Relaxed structures: P6/mmm YCu5(10-10) on P6/mmm YGa2(11-20)

3 cells of YCu5(10-10) on 2 of YGa2(11-20), with [0001] along [0001]; the film is strained by +2.5% and −3.7% in the plane and +1.1% along its normal. The learned potential PET-MAD placed the film on the substrate, for up to three pairs of terminations. DFT then relaxed up to 6 Å on each side of the interface, with the rest of the substrate held and the rest of the film rigid, and the same atoms of each slab alone.

The interface (45 Cu, 24 Ga and 21 Y atoms), relaxed in r2SCAN+rVV10:
90
Lattice="4.1106 0 0 0 14.4238 0 0 0 38.4" pbc="T T F"
Ga 2.052 1.263 7.379
Ga 2.055 5.94 7.376
Ga 2.052 8.475 7.379
Ga 2.055 13.152 7.376
Y 0 3.604 7.674
Y 0 10.816 7.674
Ga 2.047 2.369 9.64
Ga 2.053 4.845 9.642
Ga 2.047 9.581 9.64
Ga 2.053 12.057 9.642
Y 0.001 0 9.65
Y 0.001 7.212 9.65
Ga 2.057 1.209 11.772
Y 0.001 3.605 11.753
Ga 2.055 6.005 11.773
Ga 2.057 8.421 11.772
Y 0.001 10.817 11.753
Ga 2.055 13.217 11.773
Ga 2.057 2.422 13.837
Y 0.002 0.014 13.881
Ga 2.057 4.818 13.883
Y 0.001 7.196 13.86
Ga 2.057 9.62 13.851
Ga 2.058 12.026 13.871
Ga 2.058 1.223 15.906
Ga 2.058 8.36 15.889
Y 0.003 3.605 15.96
Ga 2.058 5.967 16.014
Y 0.003 10.828 15.958
Ga 2.059 13.227 15.965
Y 0.004 0.165 17.964
Ga 2.06 2.43 18.027
Ga 2.059 9.526 17.968
Ga 2.06 12.086 18.139
Ga 2.058 4.9 18.209
Y 0.004 7.252 18.196
Cu 0.004 10.186 18.898
Cu 0.005 2.95 19.267
Cu 0.005 12.383 19.671
Cu 2.062 1.452 20.233
Cu 2.061 13.5 20.249
Cu 2.061 6.27 20.264
Cu 2.061 8.641 20.267
Cu 2.061 3.798 20.401
Cu 2.061 11.055 20.387
Cu 0.005 5.057 20.74
Cu 0.006 0.253 20.962
Cu 0.006 9.894 21.219
Cu 2.062 0.305 22.435
Y 0.006 2.698 22.389
Cu 2.062 5.088 22.447
Y 0.006 7.416 22.36
Cu 2.062 9.825 22.498
Y 0.006 12.328 22.493
Cu 0.006 0.308 23.908
Cu 0.007 5.077 23.944
Cu 0.006 9.849 23.908
Cu 2.062 1.471 24.613
Cu 2.062 3.875 24.616
Cu 2.062 6.279 24.613
Cu 2.062 8.683 24.616
Cu 2.062 11.087 24.613
Cu 2.062 13.491 24.616
Cu 0.006 2.672 25.319
Cu 0.006 7.48 25.319
Cu 0.006 12.288 25.319
Y 0.007 0.272 26.776
Cu 2.062 2.671 26.767
Y 0.007 5.08 26.776
Cu 2.062 7.479 26.767
Y 0.007 9.887 26.776
Cu 2.062 12.287 26.767
Cu 0.002 2.674 28.25
Cu 0.002 7.482 28.25
Cu 0.002 12.29 28.25
Cu 2.056 1.478 28.937
Cu 2.058 3.869 28.931
Cu 2.056 6.286 28.937
Cu 2.058 8.677 28.931
Cu 2.056 11.094 28.937
Cu 2.058 13.485 28.931
Cu 0.002 0.27 29.631
Cu 0.002 5.078 29.631
Cu 0.002 9.886 29.631
Cu 2.058 0.264 31.029
Cu 2.058 5.072 31.029
Cu 2.058 9.88 31.029
Y 0.006 2.671 31.085
Y 0.006 7.479 31.085
Y 0.006 12.287 31.085

The strained slab of P6/mmm YCu5(10-10) alone (45 Cu and 9 Y atoms), relaxed in r2SCAN+rVV10:
54
Lattice="4.1106 0 0 0 14.4238 0 0 0 25.6" pbc="T T F"
Cu 0.008 2.673 7.124
Cu 0.008 7.48 7.124
Cu 0.008 12.289 7.124
Cu 2.063 1.501 7.783
Cu 2.063 3.844 7.783
Cu 2.063 6.309 7.783
Cu 2.063 8.652 7.783
Cu 2.063 11.117 7.783
Cu 2.063 13.46 7.783
Cu 0.008 0.269 8.208
Cu 0.008 5.077 8.209
Cu 0.008 9.885 8.207
Y 0.008 2.673 9.825
Y 0.01 7.481 9.825
Y 0.009 12.289 9.825
Cu 2.066 0.269 9.879
Cu 2.066 5.076 9.879
Cu 2.066 9.884 9.879
Cu 0.011 0.269 11.339
Cu 0.011 5.077 11.338
Cu 0.011 9.885 11.339
Cu 2.067 1.472 12.018
Cu 2.067 3.876 12.021
Cu 2.067 6.28 12.018
Cu 2.067 8.684 12.021
Cu 2.067 11.088 12.018
Cu 2.067 13.492 12.021
Cu 0.012 2.673 12.724
Cu 0.012 7.481 12.724
Cu 0.012 12.289 12.724
Y 0.012 0.272 14.18
Cu 2.068 2.672 14.172
Y 0.012 5.08 14.18
Cu 2.068 7.48 14.172
Y 0.012 9.888 14.18
Cu 2.068 12.288 14.172
Cu 0.008 2.674 15.654
Cu 0.008 7.482 15.654
Cu 0.008 12.29 15.654
Cu 2.061 1.478 16.342
Cu 2.063 3.87 16.336
Cu 2.061 6.286 16.342
Cu 2.063 8.678 16.336
Cu 2.061 11.094 16.342
Cu 2.063 13.486 16.336
Cu 0.007 0.271 17.035
Cu 0.007 5.078 17.035
Cu 0.007 9.886 17.035
Cu 2.063 0.265 18.434
Cu 2.063 5.073 18.434
Cu 2.063 9.881 18.434
Y 0.011 2.672 18.489
Y 0.011 7.48 18.489
Y 0.011 12.288 18.489

The interface (45 Cu, 24 Ga and 21 Y atoms), relaxed in r2SCAN+rVV10:
90
Lattice="4.1106 0 0 0 14.4238 0 0 0 38.4" pbc="T T F"
Ga 2.052 1.263 7.065
Ga 2.055 5.94 7.062
Ga 2.052 8.475 7.065
Ga 2.055 13.152 7.062
Y 0 3.604 7.36
Y 0 10.816 7.36
Y 0.001 0 9.336
Ga 2.047 2.369 9.326
Ga 2.053 4.845 9.328
Y 0.001 7.212 9.336
Ga 2.047 9.581 9.326
Ga 2.053 12.057 9.328
Y 0.001 3.605 11.439
Y 0.001 10.817 11.439
Ga 2.057 1.209 11.459
Ga 2.055 6.005 11.459
Ga 2.057 8.421 11.459
Ga 2.055 13.217 11.459
Y 0.002 0.014 13.542
Y 0.003 7.199 13.543
Ga 2.058 9.629 13.517
Ga 2.058 12.007 13.516
Ga 2.058 2.416 13.575
Ga 2.058 4.797 13.576
Ga 2.06 8.44 15.58
Ga 2.059 13.196 15.58
Ga 2.061 1.242 15.68
Ga 2.06 5.97 15.681
Y 0.004 10.818 15.652
Y 0.003 3.604 15.87
Y 0.006 7.426 17.478
Y 0.006 14.211 17.477
Ga 2.062 9.594 17.758
Ga 2.061 12.043 17.759
Ga 2.06 2.249 17.962
Ga 2.06 4.964 17.963
Y 0.003 10.818 19.679
Cu 2.074 8.271 19.815
Cu 2.074 13.368 19.814
Cu 2.069 3.608 20.024
Y 0.008 1.406 20.13
Y 0.007 5.811 20.136
Cu 0.024 8.401 21.3
Cu 0.024 13.238 21.299
Cu 0.024 3.607 21.665
Cu 2.079 9.623 21.981
Cu 2.079 12.015 21.98
Cu 2.077 7.224 22.074
Cu 2.078 14.415 22.072
Cu 2.079 2.407 22.189
Cu 2.078 4.807 22.191
Cu 0.026 10.819 22.64
Cu 0.025 1.199 22.894
Cu 0.025 6.015 22.896
Y 0.011 8.46 24.223
Cu 2.08 10.819 24.209
Y 0.015 13.178 24.223
Cu 2.081 1.148 24.283
Cu 2.08 6.064 24.284
Y 0.016 3.607 24.382
Cu 0.027 1.203 25.736
Cu 0.027 6.011 25.736
Cu 0.027 10.819 25.736
Cu 2.082 0.002 26.441
Cu 2.082 2.406 26.438
Cu 2.082 4.809 26.441
Cu 2.082 7.213 26.438
Cu 2.082 9.617 26.441
Cu 2.082 12.021 26.438
Cu 0.027 3.607 27.112
Cu 0.027 8.415 27.112
Cu 0.027 13.223 27.112
Y 0.018 1.204 28.632
Cu 2.079 3.608 28.583
Y 0.018 6.012 28.632
Cu 2.079 8.416 28.583
Y 0.018 10.82 28.632
Cu 2.079 13.224 28.583
Cu 0.021 3.608 30.213
Cu 0.021 8.416 30.213
Cu 0.021 13.223 30.213
Cu 2.076 0.032 30.678
Cu 2.077 2.376 30.679
Cu 2.076 4.84 30.678
Cu 2.077 7.184 30.679
Cu 2.076 9.648 30.678
Cu 2.077 11.992 30.679
Cu 0.02 1.203 31.347
Cu 0.02 6.011 31.347
Cu 0.02 10.819 31.347

The strained slab of P6/mmm YCu5(10-10) alone (45 Cu and 9 Y atoms), relaxed in r2SCAN+rVV10:
54
Lattice="4.1106 0 0 0 14.4238 0 0 0 25.6" pbc="T T F"
Y 0.029 1.205 7.107
Y 0.029 6.013 7.107
Y 0.029 10.82 7.107
Cu 2.084 3.608 7.162
Cu 2.084 8.416 7.162
Cu 2.084 13.224 7.162
Cu 0.029 3.609 8.557
Cu 0.029 8.417 8.557
Cu 0.029 13.225 8.557
Cu 2.085 0.018 9.252
Cu 2.085 2.392 9.253
Cu 2.085 4.826 9.252
Cu 2.085 7.2 9.253
Cu 2.085 9.634 9.252
Cu 2.085 12.008 9.253
Cu 0.03 1.205 9.936
Cu 0.03 6.013 9.936
Cu 0.03 10.821 9.936
Cu 2.086 1.204 11.427
Y 0.029 3.609 11.418
Cu 2.086 6.012 11.427
Y 0.029 8.417 11.418
Cu 2.086 10.82 11.427
Y 0.029 13.225 11.418
Cu 0.031 1.205 12.882
Cu 0.031 6.013 12.882
Cu 0.031 10.821 12.882
Cu 2.086 0.004 13.587
Cu 2.087 2.408 13.584
Cu 2.086 4.811 13.587
Cu 2.087 7.215 13.584
Cu 2.086 9.619 13.587
Cu 2.087 12.024 13.584
Cu 0.031 3.609 14.258
Cu 0.031 8.417 14.258
Cu 0.031 13.225 14.258
Cu 2.084 3.61 15.728
Cu 2.084 8.418 15.728
Cu 2.084 13.226 15.728
Y 0.022 1.206 15.777
Y 0.022 6.014 15.777
Y 0.022 10.822 15.777
Cu 0.026 3.61 17.358
Cu 0.026 8.418 17.358
Cu 0.026 13.226 17.358
Cu 2.081 0.034 17.824
Cu 2.081 2.378 17.825
Cu 2.081 4.842 17.824
Cu 2.081 7.186 17.825
Cu 2.081 9.65 17.824
Cu 2.081 11.994 17.825
Cu 0.025 1.205 18.493
Cu 0.025 6.013 18.493
Cu 0.025 10.821 18.493
